Relaxed structures: Zr3C2O

Films of Zr3C2O with (010) faces were cut to different thicknesses. Each has the bulk's composition, and bare surfaces. Indices refer to the conventional cell of the ordered crystal (C2/m). On the cubic axes of the simpler crystal in which C and O aren't told apart, (010) is of the type {110}. The in-plane lattice was held at the bulk's, and all atoms relaxed.

The (010) surface of Zr3C2O (C2/m), 4.9 Å film, relaxed in r2SCAN:
12
Lattice="5.7393 0.0022 0 -1.9109 5.3926 0 0 0 16.2638" pbc="T T F"
C 0 0 6.472
Zr 3.838 1.343 6.626
Zr -0.009 4.052 6.626
O 1.914 2.697 6.685
C 2.87 0.001 8.132
Zr 0.928 1.309 8.132
C -0.955 2.696 8.132
Zr 2.9 4.086 8.132
Zr 3.838 1.343 9.638
O 1.914 2.697 9.579
Zr -0.009 4.052 9.638
C 0 0 9.792

The (010) surface of Zr3C2O (C2/m), 4.9 Å film, relaxed in PBEsol:
12
Lattice="5.6888 0.0007 0 -1.8955 5.349 0 0 0 16.2638" pbc="T T F"
C 0 0 6.48
Zr 3.789 1.341 6.631
Zr 0.004 4.009 6.631
O 1.897 2.675 6.675
C 2.844 0 8.132
Zr 0.918 1.296 8.132
C -0.948 2.675 8.132
Zr 2.875 4.054 8.132
Zr 3.789 1.341 9.632
O 1.897 2.675 9.589
Zr 0.004 4.009 9.632
C 0 0 9.784

The (010) surface of Zr3C2O (C2/m), 9.8 Å film, relaxed in r2SCAN:
24
Lattice="5.7393 0.0022 0 -1.9109 5.3926 0 0 0 21.1786" pbc="T T F"
C 0 0 6.482
Zr 3.836 1.365 6.604
Zr -0.007 4.03 6.604
O 1.914 2.697 6.685
Zr 0.925 1.284 8.04
Zr 2.903 4.11 8.04
C 2.87 0.001 8.052
C -0.955 2.696 8.088
Zr 3.9 1.341 9.724
Zr -0.072 4.054 9.724
C 0 0 9.759
O 1.914 2.697 9.782
O 2.87 0.001 11.397
C -0.955 2.696 11.42
Zr 0.883 1.358 11.454
Zr 2.945 4.037 11.454
C 0 0 13.09
Zr 3.859 1.414 13.139
C 1.914 2.697 13.126
Zr -0.03 3.981 13.139
O 2.87 0.001 14.494
Zr 0.948 1.334 14.574
Zr 2.88 4.061 14.574
C -0.955 2.696 14.696

The (010) surface of Zr3C2O (C2/m), 9.8 Å film, relaxed in PBEsol:
24
Lattice="5.6888 0.0007 0 -1.8955 5.349 0 0 0 21.1786" pbc="T T F"
C 0 0 6.511
Zr 3.792 1.353 6.632
Zr 0.001 3.997 6.632
O 1.897 2.675 6.686
C 2.844 0 8.078
Zr 0.919 1.281 8.07
C -0.948 2.675 8.107
Zr 2.875 4.069 8.07
Zr 3.856 1.328 9.739
Zr -0.062 4.022 9.739
C 0 0 9.767
O 1.897 2.675 9.783
O 2.844 0 11.395
Zr 0.885 1.347 11.439
C -0.948 2.675 11.412
Zr 2.908 4.002 11.439
C 0 0 13.071
Zr 3.822 1.394 13.108
C 1.897 2.675 13.101
Zr -0.029 3.956 13.108
O 2.844 0 14.492
Zr 0.949 1.322 14.547
Zr 2.844 4.027 14.547
C -0.948 2.675 14.668

The (010) surface of Zr3C2O (C2/m), 14.7 Å film, relaxed in r2SCAN:
36
Lattice="5.7393 0.0022 0 -1.9109 5.3926 0 0 0 26.0935" pbc="T T F"
C 0 0 6.471
Zr 3.84 1.364 6.596
Zr -0.012 4.031 6.596
O 1.914 2.697 6.668
C 2.87 0.001 8.029
Zr 0.927 1.289 8.011
Zr 2.901 4.106 8.011
C -0.955 2.696 8.066
Zr 3.904 1.341 9.707
Zr -0.076 4.054 9.707
C 0 0 9.754
O 1.914 2.697 9.778
O 2.87 0.001 11.396
Zr 0.888 1.359 11.428
C -0.955 2.696 11.41
Zr 2.94 4.036 11.428
C 0 0 13.047
Zr 3.849 1.413 13.047
C 1.914 2.697 13.047
Zr -0.021 3.981 13.047
O 2.87 0.001 14.697
Zr 0.888 1.359 14.666
C -0.955 2.696 14.683
Zr 2.94 4.036 14.666
C 0 0 16.34
O 1.914 2.697 16.315
Zr 3.904 1.341 16.386
Zr -0.076 4.054 16.386
C -0.955 2.696 18.028
C 2.87 0.001 18.064
Zr 0.927 1.289 18.083
Zr 2.901 4.106 18.083
O 1.914 2.697 19.426
Zr 3.84 1.364 19.497
Zr -0.012 4.031 19.497
C 0 0 19.622

The (010) surface of Zr3C2O (C2/m), 14.7 Å film, relaxed in PBEsol:
36
Lattice="5.6888 0.0007 0 -1.8955 5.349 0 0 0 26.0935" pbc="T T F"
C 0 0 6.522
Zr 3.796 1.352 6.642
Zr -0.003 3.998 6.642
O 1.897 2.675 6.692
C 2.844 0 8.077
Zr 0.92 1.285 8.061
C -0.948 2.675 8.107
Zr 2.873 4.065 8.061
Zr 3.858 1.328 9.74
Zr -0.064 4.022 9.74
C 0 0 9.779
O 1.897 2.675 9.794
O 2.844 0 11.41
Zr 0.887 1.346 11.437
C -0.948 2.675 11.421
Zr 2.906 4.004 11.437
C 0 0 13.047
Zr 3.814 1.393 13.047
C 1.897 2.675 13.047
Zr -0.021 3.957 13.047
O 2.844 0 14.683
Zr 0.887 1.346 14.656
C -0.948 2.675 14.673
Zr 2.906 4.004 14.656
C 0 0 16.314
O 1.897 2.675 16.299
Zr 3.858 1.328 16.353
Zr -0.064 4.022 16.353
C 2.844 0 18.017
Zr 0.92 1.285 18.032
C -0.948 2.675 17.987
Zr 2.873 4.065 18.032
O 1.897 2.675 19.401
Zr 3.796 1.352 19.451
Zr -0.003 3.998 19.451
C 0 0 19.571
